Relaxed surfaces of ZrO (P-62m)

Miller indices refer to the conventional cell with roughly a = 5.2 Å, c = 3.2 Å. A slab's termination, or an adsorbate's site, needn't be the most stable one. Unless it was free, the lattice is the bulk crystal's, which may come from another functional.

A (10-11) slab (12 O and 12 Zr atoms), relaxed in r2SCAN:
24
Lattice="5.2827 0 0 2.6413 5.5799 0 0 0 24.9834" pbc="T T F"
O 4.297 3.494 7.695
Zr 5.203 5.25 8.16
O 2.132 1.83 8.57
Zr 5.29 1.937 8.625
Zr 2.62 3.971 8.972
O 4.219 0.358 9.628
O 4.22 5.152 10.107
Zr 2.644 1.5 10.742
O 2.142 3.672 11.179
Zr 5.284 3.663 11.195
Zr 5.284 0.245 11.613
O 4.21 2.131 12.245
O 1.568 1.433 12.738
Zr 2.643 3.319 13.37
Zr 5.284 5.482 13.788
O 7.424 5.472 13.805
Zr 5.286 2.064 14.241
O 4.22 3.993 14.877
O 1.577 3.206 15.356
Zr 2.62 5.174 16.011
Zr 2.648 1.628 16.359
O 4.774 1.735 16.413
Zr 5.203 3.895 16.823
O 1.656 0.07 17.289

A (10-11) slab with H added as an adsorbate (1 H, 24 O and 24 Zr atoms), relaxed in r2SCAN with the first 24 atoms held:
49
Lattice="2.6413 5.5799 0 -7.924 5.5799 0 0 0 24.9834" pbc="T T F"
O -0.986 3.494 6.445
O -3.627 9.074 6.445
Zr -5.362 5.25 6.91
Zr -0.08 5.25 6.91
O -5.792 7.41 7.32
O -0.509 7.41 7.32
Zr 0.007 1.937 7.375
Zr -2.634 7.517 7.375
Zr -2.662 3.971 7.722
Zr -5.304 9.55 7.722
O -3.705 5.938 8.378
O 1.577 5.938 8.378
O -6.346 5.152 8.857
O -1.063 5.152 8.857
Zr -5.28 7.08 9.492
Zr 0.003 7.08 9.492
O -3.141 3.672 9.929
Zr 0.002 3.663 9.945
Zr -2.64 9.243 9.945
O -5.782 9.252 9.929
Zr 0.002 0.245 10.363
Zr -2.64 5.825 10.363
O -1.073 2.131 10.995
O -3.714 7.711 10.995
O -6.356 7.015 11.49
O -1.072 7.013 11.486
Zr -2.642 3.318 12.117
Zr -5.281 8.901 12.124
Zr -5.279 5.482 12.53
O -3.141 5.47 12.539
Zr 0.005 5.484 12.538
O 2.145 5.466 12.556
Zr 0.001 2.058 13.005
Zr -2.639 7.637 12.986
O -1.059 3.99 13.627
O -3.704 9.573 13.625
O -3.711 3.196 14.099
O -6.337 8.778 14.142
Zr -2.652 5.172 14.749
Zr -5.304 10.734 14.774
Zr -5.261 7.179 15.098
Zr 0.014 7.216 15.109
O -0.512 1.763 15.154
O -3.148 7.315 15.153
Zr -5.355 3.882 15.561
Zr -0.079 3.904 15.561
O -1.032 5.693 16
O -6.246 5.642 16.05
H 1.438 4.905 16.415

A (10-11) slab with H added as an adsorbate (1 H, 24 O and 24 Zr atoms), relaxed in r2SCAN with the first 24 atoms held:
49
Lattice="2.6413 5.5799 0 -7.924 5.5799 0 0 0 24.9834" pbc="T T F"
O -0.986 3.494 6.445
O -3.627 9.074 6.445
Zr -5.362 5.25 6.91
Zr -0.08 5.25 6.91
O -5.792 7.41 7.32
O -0.509 7.41 7.32
Zr 0.007 1.937 7.375
Zr -2.634 7.517 7.375
Zr -2.662 3.971 7.722
Zr -5.304 9.55 7.722
O -3.705 5.938 8.378
O 1.577 5.938 8.378
O -6.346 5.152 8.857
O -1.063 5.152 8.857
Zr -5.28 7.08 9.492
Zr 0.003 7.08 9.492
O -3.141 3.672 9.929
Zr 0.002 3.663 9.945
Zr -2.64 9.243 9.945
O -5.782 9.252 9.929
Zr 0.002 0.245 10.363
Zr -2.64 5.825 10.363
O -1.073 2.131 10.995
O -3.714 7.711 10.995
O -6.354 7.016 11.49
O -1.072 7.014 11.486
Zr -2.639 3.32 12.118
Zr -5.276 8.907 12.122
Zr -5.28 5.482 12.529
Zr 0.003 5.485 12.539
O -3.14 5.475 12.551
O 2.145 5.482 12.579
Zr 0.008 2.068 12.993
Zr -2.635 7.646 12.984
O -1.063 3.991 13.618
O -3.702 9.576 13.617
O -3.705 3.215 14.105
O -6.348 8.788 14.128
Zr -2.665 5.178 14.757
Zr -5.318 10.723 14.779
O -0.517 1.716 15.14
Zr -5.268 7.191 15.133
Zr 0.001 7.202 15.109
O -3.132 7.319 15.148
Zr -5.347 3.885 15.546
Zr -0.109 3.89 15.567
O -1.002 5.65 16.039
O -6.281 5.653 16.029
H -4.768 9.061 16.015
